Relaxed structures from a DFT study of CH3C(O)CHC(CH2)O adsorbed on Ru(0001) precovered with 15.7 Si per nm²

They can include metastable forms and reference structures, such as a clean host or a free molecule. Learned potentials proposed many of the starting structures, and made any amorphous part.

A slab (Ru100Si29), relaxed in rev-vdW-DF2 with the first 50 atoms held:
129
Lattice="13.5531 0 0 -6.7765 11.7373 0 0 0 22.5" pbc="T T F"
Ru 0 1.565 6
Ru 2.711 1.565 6
Ru 5.421 1.565 6
Ru 8.132 1.565 6
Ru 10.842 1.565 6
Ru -1.355 3.912 6
Ru 1.355 3.912 6
Ru 4.066 3.912 6
Ru 6.777 3.912 6
Ru 9.487 3.912 6
Ru -2.711 6.26 6
Ru 0 6.26 6
Ru 2.711 6.26 6
Ru 5.421 6.26 6
Ru 8.132 6.26 6
Ru -4.066 8.607 6
Ru -1.355 8.607 6
Ru 1.355 8.607 6
Ru 4.066 8.607 6
Ru 6.776 8.607 6
Ru -5.421 10.955 6
Ru -2.711 10.955 6
Ru 0 10.955 6
Ru 2.711 10.955 6
Ru 5.421 10.955 6
Ru 1.355 0.782 8.138
Ru 4.066 0.782 8.138
Ru 6.777 0.782 8.138
Ru 9.487 0.782 8.138
Ru 12.198 0.782 8.138
Ru 0 3.13 8.138
Ru 2.711 3.13 8.138
Ru 5.421 3.13 8.138
Ru 8.132 3.13 8.138
Ru 10.843 3.13 8.138
Ru -1.355 5.477 8.138
Ru 1.355 5.477 8.138
Ru 4.066 5.477 8.138
Ru 6.777 5.477 8.138
Ru 9.487 5.477 8.138
Ru -2.711 7.825 8.138
Ru 0 7.825 8.138
Ru 2.711 7.825 8.138
Ru 5.421 7.825 8.138
Ru 8.132 7.825 8.138
Ru -4.066 10.172 8.138
Ru -1.355 10.172 8.138
Ru 1.355 10.172 8.138
Ru 4.066 10.172 8.138
Ru 6.777 10.172 8.138
Ru 10.836 1.559 10.243
Ru 4.066 3.91 10.249
Ru -2.708 6.257 10.247
Ru 0.008 6.258 10.246
Ru 2.706 6.254 10.24
Ru 5.422 6.259 10.242
Ru 8.128 6.258 10.238
Ru -4.064 8.61 10.246
Ru 1.357 8.612 10.242
Ru 4.066 8.609 10.244
Ru 6.777 8.606 10.234
Ru -5.418 10.954 10.245
Ru -0.004 10.954 10.25
Ru 2.715 10.962 10.24
Ru 5.421 10.953 10.24
Ru 0.003 1.57 10.258
Ru 2.718 1.559 10.258
Ru 5.414 1.557 10.254
Ru 8.137 1.567 10.255
Ru -1.358 3.915 10.255
Ru 1.356 3.918 10.255
Ru 6.782 3.907 10.256
Ru 9.488 3.915 10.251
Ru -1.358 8.607 10.251
Ru -2.711 10.964 10.252
Ru 1.346 0.773 12.433
Ru 4.062 0.78 12.446
Ru 6.779 0.769 12.435
Ru 9.49 0.773 12.41
Ru 12.213 0.762 12.406
Ru -0.002 3.133 12.436
Ru 2.724 3.133 12.441
Ru 5.428 3.134 12.414
Ru 10.837 3.119 12.431
Ru -1.345 5.489 12.447
Ru 1.37 5.487 12.411
Ru 4.078 5.483 12.418
Ru 6.771 5.484 12.408
Ru 9.477 5.505 12.41
Ru -2.716 7.826 12.398
Ru 0.013 7.84 12.412
Ru 2.717 7.832 12.395
Ru 5.423 7.821 12.39
Ru 8.124 7.827 12.393
Ru -4.081 10.163 12.432
Ru -1.357 10.159 12.444
Ru 1.363 10.172 12.407
Ru 4.084 10.161 12.425
Ru 6.774 10.158 12.387
Ru 8.136 3.135 12.462
Si 10.919 1.536 14.295
Si 2.605 1.593 14.348
Si 5.49 1.62 14.339
Si 8.069 1.585 14.342
Si -1.407 3.882 14.321
Si 1.37 3.86 14.332
Si 9.47 4.022 14.311
Si -2.719 6.304 14.345
Si -0.018 6.337 14.304
Si 2.809 6.333 14.321
Si -2.734 10.84 14.338
Si 2.743 10.866 14.319
Si 0.003 1.562 14.432
Si 6.765 3.93 14.436
Si 4.142 3.971 14.38
Si 5.446 6.299 14.425
Si 8.079 6.302 14.394
Si -4.112 8.601 14.428
Si -1.383 8.573 14.424
Si 4.097 8.587 14.427
Si 6.765 8.57 14.408
Si 1.399 8.668 14.395
Si -5.5 10.882 14.402
Si -0.003 10.874 14.374
Si 5.488 10.886 14.402
Si 4.056 0.76 16.12
Si 9.514 0.755 16.131
Si 1.387 5.522 16.124
Si 10.826 4.714 16.207

A slab (Ru100Si29), relaxed in rev-vdW-DF2 with the first 50 atoms held:
129
Lattice="13.5531 0 0 -6.7765 11.7373 0 0 0 22.5" pbc="T T F"
Ru 0 1.565 6
Ru 2.711 1.565 6
Ru 5.421 1.565 6
Ru 8.132 1.565 6
Ru 10.842 1.565 6
Ru -1.355 3.912 6
Ru 1.355 3.912 6
Ru 4.066 3.912 6
Ru 6.777 3.912 6
Ru 9.487 3.912 6
Ru -2.711 6.26 6
Ru 0 6.26 6
Ru 2.711 6.26 6
Ru 5.421 6.26 6
Ru 8.132 6.26 6
Ru -4.066 8.607 6
Ru -1.355 8.607 6
Ru 1.355 8.607 6
Ru 4.066 8.607 6
Ru 6.776 8.607 6
Ru -5.421 10.955 6
Ru -2.711 10.955 6
Ru 0 10.955 6
Ru 2.711 10.955 6
Ru 5.421 10.955 6
Ru 1.355 0.782 8.138
Ru 4.066 0.782 8.138
Ru 6.777 0.782 8.138
Ru 9.487 0.782 8.138
Ru 12.198 0.782 8.138
Ru 0 3.13 8.138
Ru 2.711 3.13 8.138
Ru 5.421 3.13 8.138
Ru 8.132 3.13 8.138
Ru 10.843 3.13 8.138
Ru -1.355 5.477 8.138
Ru 1.355 5.477 8.138
Ru 4.066 5.477 8.138
Ru 6.777 5.477 8.138
Ru 9.487 5.477 8.138
Ru -2.711 7.825 8.138
Ru 0 7.825 8.138
Ru 2.711 7.825 8.138
Ru 5.421 7.825 8.138
Ru 8.132 7.825 8.138
Ru -4.066 10.172 8.138
Ru -1.355 10.172 8.138
Ru 1.355 10.172 8.138
Ru 4.066 10.172 8.138
Ru 6.777 10.172 8.138
Ru 0.002 1.56 10.248
Ru 2.715 1.572 10.248
Ru 5.416 1.563 10.236
Ru 8.14 1.563 10.236
Ru 10.842 1.572 10.248
Ru 4.066 3.913 10.243
Ru 6.779 3.914 10.237
Ru 9.49 3.912 10.244
Ru 0.002 6.251 10.245
Ru 5.426 6.258 10.247
Ru 8.13 6.258 10.246
Ru -4.065 8.619 10.242
Ru -1.345 8.607 10.24
Ru 1.349 8.607 10.241
Ru 4.068 8.618 10.243
Ru -2.712 10.95 10.25
Ru 2.715 10.95 10.25
Ru -1.351 3.915 10.252
Ru 1.355 3.916 10.252
Ru -2.712 6.252 10.253
Ru 2.716 6.252 10.252
Ru 6.778 8.609 10.261
Ru -5.423 10.948 10.259
Ru 5.426 10.948 10.259
Ru 0.001 10.951 10.256
Ru 1.367 0.798 12.409
Ru 4.07 0.795 12.429
Ru 6.78 0.794 12.365
Ru 9.493 0.795 12.425
Ru 12.195 0.799 12.407
Ru 0.005 3.122 12.415
Ru 2.715 3.133 12.421
Ru 5.432 3.117 12.39
Ru 8.129 3.116 12.39
Ru 10.845 3.132 12.424
Ru 4.078 5.465 12.412
Ru 6.781 5.452 12.424
Ru 9.482 5.465 12.411
Ru -2.701 7.813 12.396
Ru 0.003 7.803 12.381
Ru 2.709 7.813 12.398
Ru 5.408 7.815 12.433
Ru 8.154 7.816 12.432
Ru -4.05 10.183 12.402
Ru 4.06 10.184 12.402
Ru -1.365 5.47 12.457
Ru 1.373 5.471 12.459
Ru -1.344 10.18 12.462
Ru 1.354 10.181 12.462
Ru 6.781 10.167 12.53
Si 0.003 6.143 14.349
Si 5.425 6.208 14.348
Si 8.137 6.215 14.344
Si 6.78 8.51 14.299
Si -4.013 8.57 14.297
Si -1.34 8.567 14.266
Si 1.342 8.567 14.265
Si 4.02 8.568 14.298
Si -2.63 11.025 14.332
Si 2.639 11.03 14.333
Si -5.433 11.057 14.34
Si 5.44 11.058 14.34
Si -0.002 1.555 14.423
Si 5.437 1.594 14.412
Si 8.119 1.59 14.41
Si 2.729 1.669 14.417
Si 10.828 1.669 14.424
Si -1.326 3.889 14.434
Si 1.332 3.892 14.435
Si 4.1 3.869 14.411
Si 6.78 3.86 14.393
Si 9.455 3.863 14.414
Si -2.791 6.188 14.418
Si 2.798 6.191 14.419
Si 0.007 11.111 14.409
Si -4.029 10.192 16.136
Si 4.035 10.191 16.135
Si 6.785 7.007 16.213
Si 0.003 7.8 16.154

A slab (Ru100Si29), relaxed in rev-vdW-DF2 with the first 50 atoms held:
129
Lattice="13.5531 0 0 -6.7765 11.7373 0 0 0 22.5" pbc="T T F"
Ru 0 1.565 6
Ru 2.711 1.565 6
Ru 5.421 1.565 6
Ru 8.132 1.565 6
Ru 10.842 1.565 6
Ru -1.355 3.912 6
Ru 1.355 3.912 6
Ru 4.066 3.912 6
Ru 6.777 3.912 6
Ru 9.487 3.912 6
Ru -2.711 6.26 6
Ru 0 6.26 6
Ru 2.711 6.26 6
Ru 5.421 6.26 6
Ru 8.132 6.26 6
Ru -4.066 8.607 6
Ru -1.355 8.607 6
Ru 1.355 8.607 6
Ru 4.066 8.607 6
Ru 6.776 8.607 6
Ru -5.421 10.955 6
Ru -2.711 10.955 6
Ru 0 10.955 6
Ru 2.711 10.955 6
Ru 5.421 10.955 6
Ru 1.355 0.782 8.138
Ru 4.066 0.782 8.138
Ru 6.777 0.782 8.138
Ru 9.487 0.782 8.138
Ru 12.198 0.782 8.138
Ru 0 3.13 8.138
Ru 2.711 3.13 8.138
Ru 5.421 3.13 8.138
Ru 8.132 3.13 8.138
Ru 10.843 3.13 8.138
Ru -1.355 5.477 8.138
Ru 1.355 5.477 8.138
Ru 4.066 5.477 8.138
Ru 6.777 5.477 8.138
Ru 9.487 5.477 8.138
Ru -2.711 7.825 8.138
Ru 0 7.825 8.138
Ru 2.711 7.825 8.138
Ru 5.421 7.825 8.138
Ru 8.132 7.825 8.138
Ru -4.066 10.172 8.138
Ru -1.355 10.172 8.138
Ru 1.355 10.172 8.138
Ru 4.066 10.172 8.138
Ru 6.777 10.172 8.138
Ru 2.719 1.572 10.247
Ru 8.121 1.566 10.247
Ru 1.346 3.906 10.225
Ru 5.426 6.249 10.246
Ru -2.699 6.251 10.232
Ru 0.002 6.273 10.232
Ru 8.134 6.271 10.224
Ru -1.367 8.6 10.232
Ru 0.014 10.95 10.224
Ru 5.423 10.954 10.25
Ru -0.005 1.563 10.252
Ru 5.418 1.572 10.269
Ru 10.845 1.599 10.256
Ru -1.358 3.897 10.258
Ru 4.076 3.912 10.27
Ru 6.774 3.904 10.27
Ru 9.493 3.881 10.262
Ru 2.736 6.28 10.263
Ru -4.074 8.618 10.258
Ru 1.373 8.611 10.26
Ru 4.036 8.59 10.257
Ru 6.783 8.612 10.251
Ru -5.389 10.934 10.257
Ru 2.714 10.947 10.251
Ru -2.739 10.965 10.261
Ru 1.351 5.494 12.304
Ru 9.511 5.47 12.306
Ru -1.365 10.155 12.302
Ru 6.782 0.732 12.371
Ru 1.354 0.772 12.389
Ru 9.5 0.782 12.383
Ru 12.193 0.777 12.398
Ru -0.005 3.124 12.427
Ru 2.67 3.149 12.372
Ru -1.356 5.504 12.355
Ru 6.819 5.502 12.369
Ru -2.68 7.812 12.358
Ru -0.02 7.805 12.356
Ru 5.42 7.83 12.386
Ru 8.136 7.829 12.428
Ru 1.368 10.168 12.429
Ru 4.077 10.164 12.398
Ru 6.782 10.178 12.396
Ru 4.038 0.761 12.466
Ru 8.168 3.108 12.468
Ru 4.071 5.514 12.472
Ru 5.425 3.128 12.578
Ru 10.847 3.17 12.656
Ru 2.675 7.801 12.659
Ru -4.023 10.15 12.655
Si 8.095 1.288 14.325
Si 5.489 1.448 14.28
Si 2.491 1.737 14.329
Si 3.936 3.911 14.278
Si 6.847 4.025 14.278
Si 1.198 4.174 14.307
Si 8.438 6.264 14.305
Si 5.683 6.362 14.326
Si -0.146 10.689 14.304
Si -0.021 1.383 14.372
Si 10.888 1.49 14.43
Si -2.82 5.223 14.445
Si 0.956 6.682 14.441
Si -1.355 7.045 14.433
Si 4.112 8.682 14.427
Si 6.637 8.712 14.37
Si -2.195 9.226 14.442
Si -5.506 10.948 14.426
Si 2.877 11.024 14.371
Si 5.424 10.953 14.395
Si -1.121 3.534 14.649
Si -4.504 8.591 14.648
Si 9.295 3.325 14.727
Si 3.318 6.385 14.73
Si 1.564 8.998 14.653
Si -3.122 11.419 14.728
Si 6.668 0.56 16.169
Si 2.579 3.341 16.171
Si 7.026 5.491 16.169

A slab (Ru100Si29), relaxed in rev-vdW-DF2 with the first 50 atoms held:
129
Lattice="13.5531 0 0 -6.7765 11.7373 0 0 0 22.5" pbc="T T F"
Ru 0 1.565 6
Ru 2.711 1.565 6
Ru 5.421 1.565 6
Ru 8.132 1.565 6
Ru 10.842 1.565 6
Ru -1.355 3.912 6
Ru 1.355 3.912 6
Ru 4.066 3.912 6
Ru 6.777 3.912 6
Ru 9.487 3.912 6
Ru -2.711 6.26 6
Ru 0 6.26 6
Ru 2.711 6.26 6
Ru 5.421 6.26 6
Ru 8.132 6.26 6
Ru -4.066 8.607 6
Ru -1.355 8.607 6
Ru 1.355 8.607 6
Ru 4.066 8.607 6
Ru 6.776 8.607 6
Ru -5.421 10.955 6
Ru -2.711 10.955 6
Ru 0 10.955 6
Ru 2.711 10.955 6
Ru 5.421 10.955 6
Ru 1.355 0.782 8.138
Ru 4.066 0.782 8.138
Ru 6.777 0.782 8.138
Ru 9.487 0.782 8.138
Ru 12.198 0.782 8.138
Ru 0 3.13 8.138
Ru 2.711 3.13 8.138
Ru 5.421 3.13 8.138
Ru 8.132 3.13 8.138
Ru 10.843 3.13 8.138
Ru -1.355 5.477 8.138
Ru 1.355 5.477 8.138
Ru 4.066 5.477 8.138
Ru 6.777 5.477 8.138
Ru 9.487 5.477 8.138
Ru -2.711 7.825 8.138
Ru 0 7.825 8.138
Ru 2.711 7.825 8.138
Ru 5.421 7.825 8.138
Ru 8.132 7.825 8.138
Ru -4.066 10.172 8.138
Ru -1.355 10.172 8.138
Ru 1.355 10.172 8.138
Ru 4.066 10.172 8.138
Ru 6.777 10.172 8.138
Ru 0.003 1.571 10.227
Ru 10.837 1.569 10.217
Ru 2.708 6.256 10.237
Ru 5.423 6.261 10.248
Ru 8.136 6.258 10.248
Ru -4.08 8.612 10.243
Ru -1.337 8.607 10.249
Ru 4.068 8.617 10.247
Ru 6.777 8.612 10.249
Ru -5.421 10.949 10.245
Ru -2.71 10.942 10.229
Ru 0.005 10.942 10.234
Ru 2.711 10.944 10.24
Ru 5.423 10.938 10.223
Ru 2.707 1.581 10.259
Ru 5.432 1.583 10.256
Ru 8.138 1.563 10.251
Ru -1.355 3.913 10.256
Ru 1.372 3.9 10.261
Ru 4.066 3.882 10.279
Ru 6.766 3.904 10.27
Ru 9.491 3.913 10.271
Ru -2.708 6.256 10.251
Ru -0.002 6.266 10.264
Ru 1.35 8.61 10.268
Ru 4.081 0.803 12.33
Ru 9.525 0.801 12.343
Ru 12.182 0.796 12.287
Ru 1.342 0.81 12.358
Ru 6.785 0.813 12.351
Ru -0.012 3.117 12.398
Ru 8.153 3.119 12.447
Ru 10.852 3.103 12.386
Ru -1.378 5.465 12.434
Ru 1.369 5.471 12.396
Ru 4.072 5.474 12.362
Ru 6.767 5.488 12.402
Ru -2.719 7.834 12.374
Ru 2.737 7.825 12.401
Ru 5.417 7.826 12.441
Ru 8.118 7.828 12.408
Ru -1.364 10.182 12.376
Ru 4.088 10.201 12.436
Ru 9.497 5.483 12.456
Ru -4.061 10.201 12.467
Ru 1.36 10.203 12.489
Ru 6.782 10.211 12.453
Ru 2.691 3.075 12.624
Ru 5.448 3.087 12.615
Ru 0.012 7.827 12.557
Si -0.053 6.221 14.327
Si 8.137 6.216 14.331
Si 2.726 6.28 14.344
Si -4.085 8.602 14.273
Si -1.437 8.588 14.33
Si 1.474 8.618 14.333
Si 6.71 8.687 14.343
Si -5.399 10.995 14.341
Si -2.691 11.021 14.264
Si -0.051 10.993 14.261
Si 2.759 11.031 14.324
Si -0.635 1.684 14.397
Si -1.456 3.902 14.432
Si 1.304 4.026 14.373
Si 9.592 3.967 14.438
Si 6.825 4.107 14.446
Si -2.676 6.284 14.385
Si 5.353 6.274 14.389
Si 4.108 8.632 14.363
Si 5.413 11.039 14.356
Si 8.855 1.738 14.482
Si 4.068 4.136 14.47
Si 4.112 1.777 14.627
Si 1.74 1.608 14.706
Si 6.477 1.744 14.656
Si -0.036 4.801 16.245
Si 8.133 7.844 16.152
Si 2.757 9.455 16.215
Si -1.384 10.182 16.155

A slab (Ru100Si29), relaxed in rev-vdW-DF2 with the first 50 atoms held:
129
Lattice="13.5531 0 0 -6.7765 11.7373 0 0 0 22.5" pbc="T T F"
Ru 0 1.565 6
Ru 2.711 1.565 6
Ru 5.421 1.565 6
Ru 8.132 1.565 6
Ru 10.842 1.565 6
Ru -1.355 3.912 6
Ru 1.355 3.912 6
Ru 4.066 3.912 6
Ru 6.777 3.912 6
Ru 9.487 3.912 6
Ru -2.711 6.26 6
Ru 0 6.26 6
Ru 2.711 6.26 6
Ru 5.421 6.26 6
Ru 8.132 6.26 6
Ru -4.066 8.607 6
Ru -1.355 8.607 6
Ru 1.355 8.607 6
Ru 4.066 8.607 6
Ru 6.776 8.607 6
Ru -5.421 10.955 6
Ru -2.711 10.955 6
Ru 0 10.955 6
Ru 2.711 10.955 6
Ru 5.421 10.955 6
Ru 1.355 0.782 8.138
Ru 4.066 0.782 8.138
Ru 6.777 0.782 8.138
Ru 9.487 0.782 8.138
Ru 12.198 0.782 8.138
Ru 0 3.13 8.138
Ru 2.711 3.13 8.138
Ru 5.421 3.13 8.138
Ru 8.132 3.13 8.138
Ru 10.843 3.13 8.138
Ru -1.355 5.477 8.138
Ru 1.355 5.477 8.138
Ru 4.066 5.477 8.138
Ru 6.777 5.477 8.138
Ru 9.487 5.477 8.138
Ru -2.711 7.825 8.138
Ru 0 7.825 8.138
Ru 2.711 7.825 8.138
Ru 5.421 7.825 8.138
Ru 8.132 7.825 8.138
Ru -4.066 10.172 8.138
Ru -1.355 10.172 8.138
Ru 1.355 10.172 8.138
Ru 4.066 10.172 8.138
Ru 6.777 10.172 8.138
Ru -0.004 1.591 10.219
Ru 2.722 1.568 10.221
Ru 8.133 1.584 10.227
Ru 10.843 1.606 10.228
Ru -2.709 6.247 10.208
Ru 0.021 6.268 10.231
Ru -4.057 8.612 10.25
Ru -5.419 10.925 10.226
Ru -2.712 10.927 10.25
Ru 0.006 10.924 10.226
Ru 2.705 10.932 10.229
Ru 5.418 10.956 10.237
Ru 5.407 1.582 10.254
Ru -1.353 3.87 10.251
Ru 1.349 3.913 10.262
Ru 4.087 3.903 10.266
Ru 6.757 3.928 10.287
Ru 9.485 3.909 10.274
Ru 5.438 6.233 10.272
Ru 2.716 6.266 10.262
Ru 8.107 6.268 10.259
Ru -1.344 8.607 10.259
Ru 1.343 8.609 10.253
Ru 4.068 8.624 10.257
Ru 6.783 8.621 10.252
Ru 1.363 0.8 12.259
Ru 4.049 0.782 12.329
Ru 6.788 0.789 12.28
Ru 9.486 0.812 12.292
Ru 12.189 0.849 12.283
Ru -1.341 5.445 12.259
Ru 2.704 3.088 12.393
Ru 8.123 3.107 12.436
Ru 1.364 5.48 12.422
Ru 4.057 5.463 12.422
Ru 9.483 5.49 12.35
Ru -2.707 7.78 12.357
Ru 2.733 7.84 12.411
Ru 8.112 7.832 12.4
Ru 5.416 7.856 12.388
Ru 1.364 10.193 12.428
Ru -0.011 7.794 12.538
Ru -4.062 10.173 12.518
Ru -1.339 10.182 12.488
Ru 4.064 10.231 12.491
Ru 6.763 10.224 12.477
Ru 6.789 5.511 12.632
Ru 0.04 3.118 12.663
Ru 5.409 3.064 12.696
Ru 10.821 3.144 12.739
Si -2.589 5.211 14.246
Si -5.415 11.097 14.249
Si 1.52 1.973 14.331
Si -3.956 8.459 14.304
Si -1.458 8.534 14.322
Si -0.003 11.092 14.278
Si 2.68 11.139 14.289
Si 5.396 11.222 14.271
Si 9.216 1.995 14.375
Si 12.282 2.111 14.367
Si 3.703 3.968 14.446
Si 8.545 4.553 14.425
Si -0.34 6.199 14.391
Si 2.699 6.354 14.411
Si 5.23 6.426 14.395
Si 1.417 8.531 14.369
Si 4.1 8.712 14.415
Si 6.535 8.821 14.431
Si -2.68 10.965 14.351
Si 6.805 1.901 14.479
Si 4.38 1.682 14.627
Si 1.133 4.348 14.616
Si 7.82 6.838 14.704
Si 6.157 4.259 14.78
Si 10.458 3.459 15.821
Si 1.351 10.23 16.123
Si -2.709 9.379 16.214
Si 1.414 0.572 16.293
Si 12.452 0.693 16.312

A slab (Ru100Si29), relaxed in rev-vdW-DF2 with the first 50 atoms held:
129
Lattice="13.5531 0 0 -6.7765 11.7373 0 0 0 22.5" pbc="T T F"
Ru 0 1.565 6
Ru 2.711 1.565 6
Ru 5.421 1.565 6
Ru 8.132 1.565 6
Ru 10.842 1.565 6
Ru -1.355 3.912 6
Ru 1.355 3.912 6
Ru 4.066 3.912 6
Ru 6.777 3.912 6
Ru 9.487 3.912 6
Ru -2.711 6.26 6
Ru 0 6.26 6
Ru 2.711 6.26 6
Ru 5.421 6.26 6
Ru 8.132 6.26 6
Ru -4.066 8.607 6
Ru -1.355 8.607 6
Ru 1.355 8.607 6
Ru 4.066 8.607 6
Ru 6.776 8.607 6
Ru -5.421 10.955 6
Ru -2.711 10.955 6
Ru 0 10.955 6
Ru 2.711 10.955 6
Ru 5.421 10.955 6
Ru 1.355 0.782 8.138
Ru 4.066 0.782 8.138
Ru 6.777 0.782 8.138
Ru 9.487 0.782 8.138
Ru 12.198 0.782 8.138
Ru 0 3.13 8.138
Ru 2.711 3.13 8.138
Ru 5.421 3.13 8.138
Ru 8.132 3.13 8.138
Ru 10.843 3.13 8.138
Ru -1.355 5.477 8.138
Ru 1.355 5.477 8.138
Ru 4.066 5.477 8.138
Ru 6.777 5.477 8.138
Ru 9.487 5.477 8.138
Ru -2.711 7.825 8.138
Ru 0 7.825 8.138
Ru 2.711 7.825 8.138
Ru 5.421 7.825 8.138
Ru 8.132 7.825 8.138
Ru -4.066 10.172 8.138
Ru -1.355 10.172 8.138
Ru 1.355 10.172 8.138
Ru 4.066 10.172 8.138
Ru 6.777 10.172 8.138
Ru 5.435 1.554 10.228
Ru 10.816 1.563 10.241
Ru 1.384 3.89 10.239
Ru 6.778 3.903 10.217
Ru 9.486 3.906 10.236
Ru 5.399 6.249 10.243
Ru 8.135 6.264 10.224
Ru -1.356 8.553 10.249
Ru 6.776 8.616 10.247
Ru 5.447 10.948 10.227
Ru -2.727 10.95 10.221
Ru 0.01 10.97 10.221
Ru 2.719 10.974 10.225
Ru 0.018 1.565 10.252
Ru 2.692 1.585 10.273
Ru 8.137 1.557 10.268
Ru -1.367 3.937 10.255
Ru 4.044 3.934 10.253
Ru -2.689 6.287 10.276
Ru -0.026 6.277 10.253
Ru 2.749 6.271 10.256
Ru -4.034 8.594 10.261
Ru 1.364 8.576 10.252
Ru 4.08 8.593 10.258
Ru -5.419 10.963 10.278
Ru 4.088 0.752 12.314
Ru 12.225 0.777 12.303
Ru 5.453 3.109 12.293
Ru -0.002 3.163 12.346
Ru 6.795 5.439 12.323
Ru 1.393 5.457 12.293
Ru 8.166 7.803 12.316
Ru -1.367 10.163 12.268
Ru 1.381 10.187 12.257
Ru 4.109 10.207 12.336
Ru 8.118 3.132 12.387
Ru 10.853 3.102 12.435
Ru 9.452 5.461 12.394
Ru 5.488 7.821 12.421
Ru -4.009 10.159 12.375
Ru -1.376 5.49 12.486
Ru 2.795 7.844 12.498
Ru 6.817 10.157 12.508
Ru 9.519 0.697 12.629
Ru 2.718 3.13 12.558
Ru 0.073 7.845 12.554
Ru 1.377 0.819 12.666
Ru 6.724 0.754 12.661
Ru 4.07 5.482 12.74
Ru -2.746 7.843 12.883
Si 0.187 6.133 14.249
Si 12.182 2.24 14.26
Si 9.415 2.331 14.323
Si 6.703 2.507 14.309
Si 10.668 4.571 14.28
Si 1.539 8.812 14.278
Si -1.086 8.931 14.332
Si 1.188 11.406 14.32
Si -1.601 11.51 14.274
Si 3.081 1.277 14.426
Si 1.06 2.648 14.394
Si 4.488 3.722 14.388
Si 8.065 5.031 14.424
Si 5.747 6.2 14.406
Si 6.91 8.508 14.363
Si 4.537 9.006 14.376
Si -5.121 10.947 14.444
Si 6.193 11.565 14.373
Si 2.291 4.949 14.505
Si 9.034 7.232 14.598
Si 3.633 11.322 14.63
Si 3.44 6.972 14.827
Si -3.504 9.332 14.849
Si -1.976 6.572 15.046
Si 8.12 3.258 16.141
Si 11.832 0.804 16.226
Si 2.772 3.103 16.155
Si 1.948 10.241 16.223
Si -1.697 10.166 16.281

A slab (Ru100Si29), relaxed in rev-vdW-DF2 with the first 50 atoms held:
129
Lattice="13.5531 0 0 -6.7765 11.7373 0 0 0 22.5" pbc="T T F"
Ru 0 1.565 6
Ru 2.711 1.565 6
Ru 5.421 1.565 6
Ru 8.132 1.565 6
Ru 10.842 1.565 6
Ru -1.355 3.912 6
Ru 1.355 3.912 6
Ru 4.066 3.912 6
Ru 6.777 3.912 6
Ru 9.487 3.912 6
Ru -2.711 6.26 6
Ru 0 6.26 6
Ru 2.711 6.26 6
Ru 5.421 6.26 6
Ru 8.132 6.26 6
Ru -4.066 8.607 6
Ru -1.355 8.607 6
Ru 1.355 8.607 6
Ru 4.066 8.607 6
Ru 6.776 8.607 6
Ru -5.421 10.955 6
Ru -2.711 10.955 6
Ru 0 10.955 6
Ru 2.711 10.955 6
Ru 5.421 10.955 6
Ru 1.355 0.782 8.138
Ru 4.066 0.782 8.138
Ru 6.777 0.782 8.138
Ru 9.487 0.782 8.138
Ru 12.198 0.782 8.138
Ru 0 3.13 8.138
Ru 2.711 3.13 8.138
Ru 5.421 3.13 8.138
Ru 8.132 3.13 8.138
Ru 10.843 3.13 8.138
Ru -1.355 5.477 8.138
Ru 1.355 5.477 8.138
Ru 4.066 5.477 8.138
Ru 6.777 5.477 8.138
Ru 9.487 5.477 8.138
Ru -2.711 7.825 8.138
Ru 0 7.825 8.138
Ru 2.711 7.825 8.138
Ru 5.421 7.825 8.138
Ru 8.132 7.825 8.138
Ru -4.066 10.172 8.138
Ru -1.355 10.172 8.138
Ru 1.355 10.172 8.138
Ru 4.066 10.172 8.138
Ru 6.777 10.172 8.138
Ru 0.015 1.581 10.212
Ru 2.723 1.568 10.243
Ru 10.829 1.597 10.244
Ru -1.369 3.89 10.239
Ru -2.727 6.243 10.204
Ru 0.014 6.268 10.244
Ru -4.082 8.599 10.212
Ru -1.332 8.611 10.237
Ru 0.002 10.94 10.249
Ru 5.433 10.94 10.241
Ru -5.43 10.951 10.208
Ru -2.696 10.965 10.235
Ru 5.405 1.56 10.252
Ru 8.144 1.586 10.253
Ru 1.387 3.92 10.263
Ru 4.067 3.907 10.259
Ru 6.792 3.897 10.275
Ru 9.493 3.873 10.29
Ru 2.7 6.261 10.263
Ru 5.415 6.288 10.257
Ru 8.114 6.254 10.263
Ru 1.344 8.602 10.277
Ru 4.086 8.606 10.261
Ru 6.767 8.595 10.267
Ru 2.71 10.957 10.259
Ru 1.301 0.745 12.313
Ru 12.225 0.789 12.302
Ru 0.008 3.117 12.335
Ru -1.398 5.463 12.273
Ru -2.729 7.8 12.259
Ru -4.094 10.162 12.271
Ru 4.077 10.189 12.349
Ru 6.761 0.754 12.361
Ru 9.5 0.782 12.412
Ru 5.457 3.103 12.391
Ru 4.074 5.533 12.374
Ru 6.756 5.48 12.369
Ru 9.491 5.477 12.399
Ru 2.694 7.833 12.422
Ru 6.784 10.203 12.43
Ru 4.052 0.741 12.489
Ru 2.743 3.113 12.521
Ru 1.332 5.478 12.516
Ru -0.04 7.809 12.516
Ru 8.187 7.816 12.483
Ru -1.374 10.144 12.458
Ru 1.364 10.175 12.455
Ru 8.098 3.13 12.649
Ru 5.425 7.848 12.677
Ru 10.899 3.119 12.764
Si 2.545 1.418 14.239
Si 13.469 0.112 14.3
Si 1.446 3.892 14.303
Si 4.156 4.024 14.302
Si -0.253 6.15 14.292
Si -1.582 8.512 14.308
Si -5.021 9.391 14.35
Si -2.894 10.77 14.293
Si 5.412 1.129 14.447
Si 11.065 1.12 14.441
Si 8.04 1.275 14.378
Si 8.067 4.927 14.424
Si -2.57 5.022 14.393
Si -3.811 7.158 14.366
Si 3.865 8.8 14.423
Si -0.025 10.783 14.445
Si 2.761 10.98 14.389
Si -0.948 3.048 14.531
Si 2.338 6.456 14.505
Si 6.988 7.044 14.502
Si 1.267 8.639 14.459
Si 4.705 6.403 14.673
Si 6.149 9.419 14.738
Si 6.384 3.26 14.77
Si 9.52 3.064 14.858
Si -3.18 9.13 16.12
Si 1.422 0.686 16.186
Si -1.04 5.058 16.304
Si 0.593 3.059 16.352
